Relaxed crystal structures

Mg2NiO3 (C2/m), relaxed in r2SCAN+U+rVV10:
{"group": "C2/m", "cell": {"a": 5.132, "b": 8.888, "c": 5.115, "beta": 109.53}, "sites": [["Mg", "2a", 0, 0, 0], ["Mg", "2d", 0, 0.5, 0.5], ["Mg", "4g", 0, 0.3317, 0], ["Ni", "4h", 0, 0.1665, 0.5], ["O", "4i", 0.2525, 0, 0.7525], ["O", "8j", 0.25, 0.3342, 0.7524]]}

Bi2NiO6 (P42/mnm), relaxed in r2SCAN+U+rVV10:
{"group": "P4_2/mnm", "cell": {"a": 4.808, "c": 9.719}, "sites": [["Bi", "4e", 0, 0, 0.3331], ["Ni", "2a", 0, 0, 0], ["O", "4f", 0.3005, 0.3005, 0], ["O", "8j", 0.3091, 0.3091, 0.3368]]}

PbO2 (P42/mnm), relaxed in r2SCAN+U+rVV10:
{"group": "P4_2/mnm", "cell": {"a": 4.958, "c": 3.406}, "sites": [["Pb", "2a", 0, 0, 0], ["O", "4f", 0.307, 0.307, 0]]}

TeO2 (P41212), relaxed in r2SCAN+U+rVV10:
{"group": "P4_12_12", "cell": {"a": 4.788, "c": 7.629}, "sites": [["Te", "4a", 0.0239, 0.0239, 0], ["O", "8b", 0.137, 0.2592, 0.1858]]}
